Relaxed crystal structures

Rh2ZrSn (Fm-3m), relaxed in r2SCAN:
{"group": "Fm-3m", "cell": {"a": 6.486}, "sites": [["Rh", "8c", 0.25, 0.25, 0.25], ["Zr", "4a", 0, 0, 0], ["Sn", "4b", 0.5, 0.5, 0.5]]}

Ru2ZrSn (Fm-3m), relaxed in r2SCAN:
{"group": "Fm-3m", "cell": {"a": 6.434}, "sites": [["Ru", "8c", 0.25, 0.25, 0.25], ["Zr", "4a", 0, 0, 0], ["Sn", "4b", 0.5, 0.5, 0.5]]}

ZrIr2Zn (Fm-3m), relaxed in r2SCAN:
{"group": "Fm-3m", "cell": {"a": 6.302}, "sites": [["Ir", "8c", 0.25, 0.25, 0.25], ["Zr", "4a", 0, 0, 0], ["Zn", "4b", 0.5, 0.5, 0.5]]}

Ir2ZrGa (Fm-3m), relaxed in r2SCAN:
{"group": "Fm-3m", "cell": {"a": 6.349}, "sites": [["Ir", "8c", 0.25, 0.25, 0.25], ["Zr", "4a", 0, 0, 0], ["Ga", "4b", 0.5, 0.5, 0.5]]}

Au2ZrAl (Fm-3m), relaxed in r2SCAN:
{"group": "Fm-3m", "cell": {"a": 6.61}, "sites": [["Au", "8c", 0.25, 0.25, 0.25], ["Zr", "4a", 0, 0, 0], ["Al", "4b", 0.5, 0.5, 0.5]]}

Au2ZrGa (Fm-3m), relaxed in r2SCAN:
{"group": "Fm-3m", "cell": {"a": 6.619}, "sites": [["Au", "8c", 0.25, 0.25, 0.25], ["Zr", "4a", 0, 0, 0], ["Ga", "4b", 0.5, 0.5, 0.5]]}

Pt2ZrAl (Fm-3m), relaxed in r2SCAN:
{"group": "Fm-3m", "cell": {"a": 6.453}, "sites": [["Pt", "8c", 0.25, 0.25, 0.25], ["Zr", "4a", 0, 0, 0], ["Al", "4b", 0.5, 0.5, 0.5]]}

ZrPtZn2 (Fm-3m), relaxed in r2SCAN:
{"group": "Fm-3m", "cell": {"a": 6.295}, "sites": [["Zn", "8c", 0.25, 0.25, 0.25], ["Zr", "4a", 0, 0, 0], ["Pt", "4b", 0.5, 0.5, 0.5]]}

Pd2ZrGa (Fm-3m), relaxed in r2SCAN:
{"group": "Fm-3m", "cell": {"a": 6.411}, "sites": [["Pd", "8c", 0.25, 0.25, 0.25], ["Zr", "4a", 0, 0, 0], ["Ga", "4b", 0.5, 0.5, 0.5]]}

Au2ZrSn (Fm-3m), relaxed in r2SCAN:
{"group": "Fm-3m", "cell": {"a": 6.837}, "sites": [["Au", "8c", 0.25, 0.25, 0.25], ["Zr", "4a", 0, 0, 0], ["Sn", "4b", 0.5, 0.5, 0.5]]}
